Relaxed structures from a DFT study of one K atom on free-standing pristine monolayer 1H-MoS2

They can include metastable forms and reference structures, such as a clean host or a free molecule. Learned potentials proposed many of the starting structures, and made any amorphous part.

A slab (KMo27S54, net moment 1 μB), relaxed in r2SCAN+rVV10:
82
Lattice="14.2758 8.2421 0 -14.2758 8.2421 0 0 0 17" pbc="T T F"
S -3.179 3.655 5.708
S -0.003 3.655 5.717
S 3.177 3.654 5.708
S -7.933 6.4 5.706
S -4.764 6.401 5.707
S -1.592 6.399 5.706
S 1.589 6.401 5.707
S 4.76 6.401 5.707
S 7.93 6.399 5.706
S -12.688 9.145 5.717
S -9.516 9.149 5.706
S -6.346 9.146 5.705
S -3.174 9.146 5.705
S -0.002 9.145 5.706
S 3.171 9.145 5.705
S 6.344 9.147 5.705
S 9.512 9.149 5.707
S 12.685 9.144 5.717
S -7.929 11.896 5.707
S -4.761 11.893 5.705
S -1.588 11.889 5.707
S 1.585 11.89 5.707
S 4.756 11.893 5.705
S 7.926 11.895 5.707
S -3.173 14.637 5.706
S -0.003 14.634 5.708
S 3.17 14.636 5.707
Mo -0.002 1.82 7.266
Mo -4.766 4.57 7.264
Mo -1.599 4.574 7.262
Mo 1.596 4.573 7.262
Mo 4.762 4.571 7.264
Mo -9.519 7.315 7.26
Mo -6.349 7.316 7.26
Mo -3.177 7.317 7.261
Mo -0.003 7.314 7.26
Mo 3.174 7.317 7.261
Mo 6.345 7.317 7.26
Mo 9.516 7.314 7.26
Mo -11.093 10.068 7.262
Mo -7.929 10.063 7.261
Mo -4.76 10.062 7.26
Mo -1.589 10.059 7.26
Mo 1.585 10.059 7.26
Mo 4.757 10.062 7.26
Mo 7.925 10.063 7.261
Mo 11.09 10.069 7.262
Mo -6.344 12.81 7.26
Mo -3.175 12.806 7.261
Mo -0.001 12.803 7.264
Mo 3.172 12.805 7.261
Mo 6.34 12.81 7.26
Mo -1.588 15.543 7.262
Mo 1.584 15.543 7.262
S -3.181 3.656 8.818
S -0.003 3.672 8.807
S 3.178 3.655 8.818
S -7.933 6.399 8.814
S -4.765 6.404 8.815
S -1.593 6.404 8.815
S 1.59 6.405 8.814
S 4.76 6.404 8.815
S 7.93 6.398 8.814
S -12.673 9.136 8.807
S -9.511 9.147 8.814
S -6.345 9.146 8.814
S -3.175 9.147 8.814
S -0.002 9.145 8.814
S 3.172 9.146 8.814
S 6.342 9.147 8.814
S 9.507 9.147 8.814
S 12.67 9.135 8.807
S -7.926 11.895 8.815
S -4.761 11.892 8.814
S -1.59 11.886 8.815
S 1.587 11.887 8.815
S 4.756 11.892 8.814
S 7.922 11.894 8.815
S -3.177 14.633 8.814
S -0.003 14.632 8.818
S 3.174 14.633 8.814
K -0.002 1.818 11.295

A slab (KMo27S54, net moment 1 μB), relaxed in r2SCAN+rVV10:
82
Lattice="14.2758 8.2421 0 -14.2758 8.2421 0 0 0 17" pbc="T T F"
S -1.591 0.92 5.709
S 1.59 0.922 5.709
S -6.343 3.666 5.707
S -3.173 3.666 5.708
S -0.002 3.666 5.708
S 3.172 3.666 5.708
S 6.343 3.668 5.708
S -11.097 6.417 5.71
S -7.928 6.416 5.709
S -4.76 6.413 5.706
S -1.586 6.41 5.708
S 1.586 6.412 5.708
S 4.756 6.414 5.707
S 7.926 6.415 5.71
S 11.096 6.418 5.71
S -9.516 9.163 5.71
S -6.345 9.161 5.708
S -3.173 9.157 5.706
S -0.002 9.156 5.707
S 3.172 9.158 5.708
S 6.344 9.163 5.708
S 9.512 9.162 5.71
S -4.765 11.911 5.708
S -1.59 11.907 5.718
S 1.589 11.909 5.718
S 4.762 11.912 5.708
S -0.003 14.659 5.719
Mo -3.176 1.837 7.264
Mo -0.002 1.835 7.263
Mo 3.175 1.838 7.264
Mo -7.927 4.583 7.263
Mo -4.758 4.582 7.262
Mo -1.587 4.581 7.262
Mo 1.586 4.581 7.262
Mo 4.757 4.583 7.262
Mo 7.925 4.584 7.263
Mo -12.679 7.336 7.265
Mo -9.512 7.333 7.267
Mo -6.342 7.33 7.262
Mo -3.174 7.326 7.261
Mo 0 7.326 7.264
Mo 3.172 7.327 7.262
Mo 6.34 7.331 7.263
Mo 9.51 7.331 7.267
Mo 12.677 7.336 7.265
Mo -7.93 10.079 7.263
Mo -4.759 10.076 7.261
Mo -1.588 10.064 7.262
Mo 1.585 10.065 7.263
Mo 4.759 10.079 7.262
Mo 7.929 10.079 7.263
Mo -3.185 12.831 7.263
Mo -0.001 12.823 7.268
Mo 3.184 12.83 7.263
S -1.591 0.925 8.817
S 1.589 0.926 8.816
S -6.342 3.666 8.817
S -3.172 3.668 8.817
S -0.002 3.667 8.816
S 3.171 3.667 8.816
S 6.342 3.668 8.817
S -11.096 6.417 8.82
S -7.923 6.416 8.817
S -4.758 6.413 8.816
S -1.588 6.408 8.816
S 1.588 6.41 8.816
S 4.756 6.414 8.817
S 7.921 6.414 8.818
S 11.095 6.417 8.82
S -9.515 9.167 8.818
S -6.345 9.161 8.815
S -3.175 9.155 8.815
S -0.002 9.155 8.819
S 3.174 9.155 8.815
S 6.344 9.163 8.816
S 9.511 9.165 8.818
S -4.769 11.909 8.815
S -1.606 11.897 8.808
S 1.605 11.9 8.808
S 4.766 11.911 8.816
S -0.002 14.675 8.809
K -0.001 12.836 11.294

A slab (KMo27S54, net moment 1 μB), relaxed in r2SCAN+rVV10:
82
Lattice="14.2758 8.2421 0 -14.2758 8.2421 0 0 0 17" pbc="T T F"
S -3.181 3.644 5.704
S -0.006 3.642 5.71
S 3.177 3.645 5.711
S -7.935 6.388 5.702
S -4.764 6.389 5.702
S -1.591 6.393 5.703
S 1.584 6.391 5.705
S 4.763 6.391 5.702
S 7.935 6.391 5.702
S -12.693 9.131 5.709
S -9.516 9.134 5.706
S -6.346 9.139 5.703
S -3.177 9.137 5.701
S -0.003 9.133 5.702
S 3.174 9.135 5.703
S 6.345 9.138 5.701
S 9.517 9.136 5.703
S 12.688 9.136 5.705
S -7.927 11.887 5.703
S -4.757 11.883 5.702
S -1.587 11.881 5.701
S 1.584 11.878 5.701
S 4.758 11.879 5.701
S 7.929 11.885 5.701
S -3.173 14.631 5.703
S -0.002 14.623 5.702
S 3.174 14.625 5.701
Mo -0.008 1.806 7.258
Mo -4.766 4.559 7.257
Mo -1.6 4.565 7.258
Mo 1.584 4.564 7.258
Mo 4.772 4.566 7.258
Mo -9.519 7.3 7.258
Mo -6.349 7.305 7.257
Mo -3.179 7.307 7.257
Mo -0.004 7.306 7.258
Mo 3.176 7.305 7.258
Mo 6.348 7.308 7.257
Mo 9.519 7.306 7.257
Mo -11.099 10.047 7.258
Mo 1.584 10.049 7.256
Mo -7.929 10.055 7.259
Mo -4.76 10.053 7.256
Mo -1.589 10.051 7.256
Mo 4.759 10.051 7.256
Mo 7.93 10.054 7.256
Mo 11.1 10.052 7.259
Mo -6.34 12.801 7.257
Mo -3.171 12.798 7.256
Mo -0.002 12.793 7.256
Mo 3.171 12.793 7.256
Mo 6.342 12.798 7.256
Mo -1.587 15.544 7.258
Mo 1.586 15.53 7.256
S -3.185 3.645 8.811
S -0.017 3.648 8.804
S 3.188 3.651 8.802
S -7.934 6.387 8.811
S -4.765 6.39 8.811
S -1.594 6.397 8.811
S 1.584 6.396 8.812
S 4.766 6.395 8.812
S 7.936 6.392 8.811
S -12.693 9.116 8.801
S -9.513 9.131 8.812
S -6.343 9.138 8.81
S -3.177 9.139 8.81
S -0.003 9.135 8.81
S 3.174 9.137 8.81
S 6.345 9.139 8.81
S 9.514 9.135 8.811
S 12.684 9.133 8.813
S -7.922 11.888 8.812
S -4.756 11.883 8.81
S -1.587 11.88 8.81
S 1.584 11.878 8.81
S 4.758 11.879 8.81
S 7.927 11.885 8.811
S -3.174 14.629 8.811
S -0.003 14.619 8.81
S 3.175 14.62 8.81
K 1.591 2.71 11.299

A slab (KMo27S54, net moment 1 μB), relaxed in r2SCAN+rVV10:
82
Lattice="14.2758 8.2421 0 -14.2758 8.2421 0 0 0 17" pbc="T T F"
S -1.544 0.929 5.947
S -3.142 3.688 6.006
S 0.046 3.67 6.022
S -12.618 9.159 6.006
S 9.514 9.156 6.01
S -3.109 14.645 6.022
S 0.023 14.649 6.033
S -6.316 3.675 6.067
S 3.215 3.662 6.082
S -11.052 6.401 6.07
S -7.886 6.413 6.091
S -4.721 6.413 6.088
S -1.548 6.422 6.076
S 1.622 6.408 6.089
S 4.785 6.407 6.092
S 7.946 6.393 6.057
S -9.468 9.158 6.086
S -6.3 9.159 6.103
S -3.134 9.163 6.101
S 0.034 9.162 6.101
S 3.195 9.156 6.101
S 6.354 9.152 6.072
S -7.894 11.898 6.093
S -4.712 11.908 6.093
S -1.547 11.905 6.094
S 1.614 11.906 6.093
S 4.793 11.9 6.091
Mo -3.128 1.806 7.485
Mo 0.041 1.775 7.503
Mo 12.733 7.407 7.535
Mo -7.891 4.578 7.642
Mo -4.715 4.559 7.619
Mo -1.55 4.556 7.591
Mo 1.617 4.56 7.626
Mo 4.794 4.574 7.647
Mo -12.664 7.338 7.589
Mo -9.48 7.326 7.639
Mo -3.132 7.321 7.646
Mo 0.035 7.32 7.646
Mo 6.383 7.327 7.633
Mo 9.568 7.315 7.571
Mo -11.074 10.067 7.626
Mo 4.79 10.068 7.649
Mo 7.95 10.079 7.609
Mo -6.307 12.825 7.64
Mo -3.12 12.846 7.635
Mo 0.026 12.843 7.638
Mo 3.205 12.824 7.641
Mo -6.302 7.322 7.653
Mo 3.201 7.32 7.653
Mo -7.892 10.071 7.654
Mo -4.716 10.081 7.658
Mo -1.55 10.079 7.658
Mo 1.616 10.08 7.658
S 1.547 0.9 9.149
S -3.09 3.562 9.121
S -0.006 3.559 9.126
S 11.182 6.513 9.14
S 9.629 9.158 9.088
S -0.003 14.755 9.147
S -6.296 3.65 9.182
S 3.196 3.65 9.19
S -11.091 6.425 9.175
S -7.897 6.408 9.201
S -4.71 6.381 9.196
S -1.549 6.371 9.181
S 1.611 6.383 9.2
S 4.802 6.409 9.2
S 7.998 6.428 9.169
S -9.496 9.155 9.198
S -6.303 9.157 9.211
S -3.134 9.152 9.211
S 0.033 9.152 9.211
S 3.204 9.155 9.21
S 6.394 9.158 9.19
S -7.891 11.909 9.204
S -4.709 11.932 9.2
S -1.549 11.929 9.203
S 1.612 11.929 9.203
S 4.793 11.907 9.2
K -1.511 0.987 10.895
S 9.603 9.142 11.053

A slab (KMo27S54, net moment 1 μB), relaxed in r2SCAN+rVV10:
82
Lattice="14.2758 8.2421 0 -14.2758 8.2421 0 0 0 17" pbc="T T F"
K 0.001 16.48 5.701
S -1.601 0.925 8.197
S 1.599 0.926 8.198
S -6.348 3.666 8.189
S -3.182 3.671 8.189
S -0.001 3.669 8.187
S 3.18 3.671 8.19
S 6.347 3.667 8.19
S -11.098 6.408 8.188
S -7.931 6.412 8.189
S -4.762 6.411 8.189
S -1.588 6.412 8.189
S 1.586 6.413 8.189
S 4.76 6.412 8.189
S 7.929 6.412 8.189
S 11.095 6.408 8.187
S -9.508 9.16 8.188
S -6.342 9.159 8.189
S -3.176 9.155 8.189
S -0.002 9.152 8.189
S 3.174 9.156 8.189
S 6.34 9.16 8.189
S 9.506 9.159 8.188
S -4.761 11.902 8.19
S -1.589 11.895 8.188
S 1.586 11.896 8.188
S 4.758 11.902 8.189
S -0.001 14.633 8.199
Mo -3.187 1.839 9.742
Mo -0.001 1.84 9.742
Mo 3.185 1.839 9.743
Mo -7.933 4.581 9.743
Mo -4.764 4.583 9.743
Mo -1.589 4.581 9.741
Mo 1.587 4.581 9.741
Mo 4.762 4.584 9.743
Mo 7.931 4.581 9.744
Mo -12.684 7.324 9.742
Mo -9.514 7.328 9.741
Mo -6.345 7.328 9.743
Mo -3.175 7.325 9.743
Mo -0.001 7.324 9.743
Mo 3.173 7.326 9.743
Mo 6.344 7.328 9.744
Mo 9.512 7.328 9.741
Mo 12.681 7.323 9.742
Mo -7.927 10.076 9.743
Mo -4.759 10.072 9.744
Mo -1.589 10.068 9.743
Mo 1.586 10.068 9.743
Mo 4.757 10.073 9.743
Mo 7.926 10.076 9.743
Mo -3.173 12.816 9.741
Mo -0.001 12.803 9.742
Mo 3.17 12.816 9.741
S -1.591 0.919 11.29
S 1.589 0.92 11.29
S -6.348 3.666 11.298
S -3.179 3.667 11.297
S -0.001 3.665 11.295
S 3.177 3.668 11.297
S 6.346 3.666 11.298
S -11.101 6.41 11.294
S -7.932 6.413 11.297
S -4.762 6.411 11.299
S -1.587 6.41 11.297
S 1.586 6.411 11.297
S 4.759 6.412 11.299
S 7.931 6.413 11.298
S 11.099 6.41 11.294
S -9.512 9.159 11.297
S -6.343 9.159 11.298
S -3.175 9.156 11.298
S -0.001 9.153 11.298
S 3.173 9.156 11.298
S 6.341 9.16 11.298
S 9.51 9.158 11.297
S -4.758 11.904 11.297
S -1.588 11.899 11.298
S 1.585 11.899 11.298
S 4.756 11.904 11.296
S -0.002 14.646 11.289

A slab (KMo27S54, net moment 1 μB), relaxed in r2SCAN+rVV10:
82
Lattice="14.2758 8.2421 0 -14.2758 8.2421 0 0 0 17" pbc="T T F"
S -1.583 0.94 5.719
S 1.593 0.942 5.71
S -6.343 3.686 5.707
S -3.174 3.686 5.708
S 0.006 3.687 5.707
S 3.178 3.687 5.709
S 6.346 3.685 5.706
S -11.097 6.435 5.708
S -7.93 6.432 5.705
S -4.757 6.431 5.704
S -1.583 6.432 5.706
S 1.589 6.434 5.705
S 4.761 6.432 5.705
S 7.93 6.435 5.707
S 11.101 6.431 5.718
S -9.513 9.181 5.708
S -6.343 9.18 5.704
S -3.172 9.176 5.705
S 0.002 9.176 5.706
S 3.175 9.181 5.704
S 6.344 9.182 5.707
S 9.515 9.181 5.708
S -4.757 11.922 5.706
S -1.584 11.921 5.708
S 1.588 11.924 5.707
S 4.761 11.927 5.706
S 0.004 14.671 5.718
Mo -3.182 1.86 7.264
Mo 0.013 1.861 7.264
Mo 3.18 1.856 7.266
Mo -7.929 4.602 7.26
Mo -4.758 4.604 7.261
Mo -1.583 4.601 7.261
Mo 1.591 4.605 7.262
Mo 4.762 4.603 7.261
Mo 7.932 4.601 7.26
Mo -9.51 7.349 7.262
Mo -6.342 7.348 7.259
Mo -3.171 7.345 7.259
Mo 0.003 7.347 7.26
Mo 3.175 7.349 7.259
Mo 6.343 7.349 7.261
Mo 12.69 7.347 7.268
Mo -12.676 7.354 7.264
Mo 9.507 7.354 7.263
Mo -7.927 10.096 7.261
Mo -4.759 10.091 7.259
Mo -1.585 10.089 7.263
Mo 1.59 10.092 7.26
Mo 4.759 10.096 7.26
Mo 7.929 10.098 7.264
Mo -3.171 12.829 7.262
Mo 0.002 12.828 7.264
Mo 3.175 12.841 7.261
S 1.594 0.942 8.82
S -1.584 0.958 8.808
S -6.344 3.689 8.815
S -3.175 3.692 8.815
S 0.007 3.693 8.816
S 3.179 3.691 8.816
S 6.346 3.685 8.814
S -11.092 6.433 8.815
S -7.927 6.433 8.815
S -4.757 6.433 8.814
S -1.584 6.433 8.814
S 1.589 6.436 8.815
S 4.759 6.433 8.815
S 7.924 6.433 8.815
S 11.085 6.42 8.809
S -9.508 9.179 8.817
S -6.343 9.178 8.814
S -3.174 9.174 8.814
S 0.004 9.175 8.815
S 3.176 9.18 8.814
S 6.341 9.181 8.816
S 9.512 9.182 8.819
S -4.761 11.918 8.813
S -1.585 11.918 8.818
S 1.592 11.92 8.815
S 4.762 11.926 8.814
S 0.019 14.662 8.808
K 12.699 7.348 11.296

A slab (KMo27S54, net moment 1 μB), relaxed in r2SCAN+rVV10:
82
Lattice="14.2758 8.2421 0 -14.2758 8.2421 0 0 0 17" pbc="T T F"
S 1.582 0.926 5.711
S -6.358 3.67 5.703
S -3.187 3.674 5.703
S -0.012 3.673 5.707
S 3.167 3.671 5.704
S 6.338 3.671 5.704
S -11.11 6.415 5.707
S -7.94 6.419 5.704
S -4.771 6.418 5.702
S -1.597 6.416 5.704
S 1.578 6.417 5.705
S 4.748 6.418 5.703
S 7.919 6.417 5.703
S 11.091 6.416 5.705
S -9.522 9.166 5.704
S -6.352 9.164 5.703
S -3.182 9.162 5.702
S -0.011 9.162 5.703
S 3.163 9.161 5.702
S 6.332 9.166 5.701
S 9.499 9.166 5.703
S 12.674 9.165 5.71
S -4.769 11.911 5.703
S -1.598 11.905 5.703
S 1.579 11.907 5.703
S 4.747 11.911 5.703
S -0.012 14.654 5.71
Mo -3.197 1.846 7.258
Mo -0.012 1.845 7.259
Mo 3.178 1.845 7.259
Mo -7.943 4.585 7.258
Mo -4.773 4.589 7.258
Mo -1.6 4.588 7.259
Mo 1.58 4.586 7.26
Mo 4.753 4.588 7.259
Mo 7.922 4.586 7.258
Mo -12.694 7.328 7.258
Mo -9.523 7.336 7.26
Mo -6.354 7.333 7.257
Mo -3.183 7.332 7.257
Mo -0.011 7.332 7.258
Mo 3.163 7.332 7.257
Mo 6.333 7.335 7.257
Mo 9.503 7.332 7.259
Mo 12.671 7.328 7.258
Mo -7.936 10.081 7.259
Mo -4.767 10.079 7.258
Mo -1.597 10.075 7.258
Mo 1.577 10.076 7.258
Mo 4.747 10.08 7.257
Mo 7.915 10.082 7.257
Mo -3.183 12.825 7.259
Mo -0.01 12.812 7.258
Mo 3.163 12.823 7.259
S 1.592 0.931 8.802
S -6.359 3.67 8.811
S -3.189 3.677 8.811
S -0.012 3.677 8.813
S 3.17 3.675 8.813
S 6.34 3.672 8.812
S -11.107 6.412 8.813
S -7.937 6.418 8.812
S -4.771 6.419 8.812
S -1.598 6.418 8.812
S 1.579 6.419 8.812
S 4.749 6.42 8.812
S 7.917 6.416 8.811
S 11.087 6.413 8.813
S -9.518 9.167 8.814
S -6.351 9.163 8.812
S -3.181 9.162 8.812
S -0.011 9.161 8.812
S 3.163 9.161 8.812
S 6.332 9.166 8.812
S 9.495 9.167 8.811
S 12.663 9.171 8.803
S -4.77 11.91 8.811
S -1.599 11.901 8.811
S 1.58 11.903 8.812
S 4.748 11.91 8.812
S -0.012 14.641 8.802
K 14.266 8.241 11.299
